Relaxed crystal structures

Bi2SbO6 (C2/c), relaxed in HSE06:
{"group": "C2/c", "cell": {"a": 36.523, "b": 4.966, "c": 5.575, "beta": 104.36}, "sites": [["Bi", "4e", 0, 0.2707, 0.25], ["Bi", "8f", 0.1652, 0.7705, 0.2726], ["Bi", "4d", 0.25, 0.25, 0.5], ["Sb", "8f", 0.0825, 0.2501, 0.0098], ["O", "8f", 0.0626, 0.0123, 0.7165], ["O", "8f", 0.1025, 0.4882, 0.3027], ["O", "8f", 0.0319, 0.4091, 0.9621], ["O", "8f", 0.1332, 0.0907, 0.0578], ["O", "8f", 0.2269, 0.5622, 0.664], ["O", "8f", 0.1969, 0.9127, 0.9851]]}

Bi5Sb3O16 (P-1), relaxed in HSE06:
{"group": "P-1", "cell": {"a": 12.135, "b": 4.949, "c": 5.573, "alpha": 89.73, "beta": 104.11, "gamma": 90.4}, "sites": [["Bi", "1a", 0, 0, 0], ["Sb", "1g", 0, 0.5, 0.5], ["Sb", "1e", 0.5, 0.5, 0], ["Sb", "1f", 0.5, 0, 0.5], ["Bi", "2i", 0.2515, 0.5188, 0.2415], ["Bi", "2i", 0.2513, 0.9796, 0.7384], ["O", "2i", 0.0642, 0.2176, 0.3234], ["O", "2i", 0.0671, 0.302, 0.8122], ["O", "2i", 0.1606, 0.8433, 0.0327], ["O", "2i", 0.1507, 0.6688, 0.5235], ["O", "2i", 0.5594, 0.7388, 0.2924], ["O", "2i", 0.5611, 0.7631, 0.7929], ["O", "2i", 0.6529, 0.3437, 0.0488], ["O", "2i", 0.6516, 0.1639, 0.5442]]}
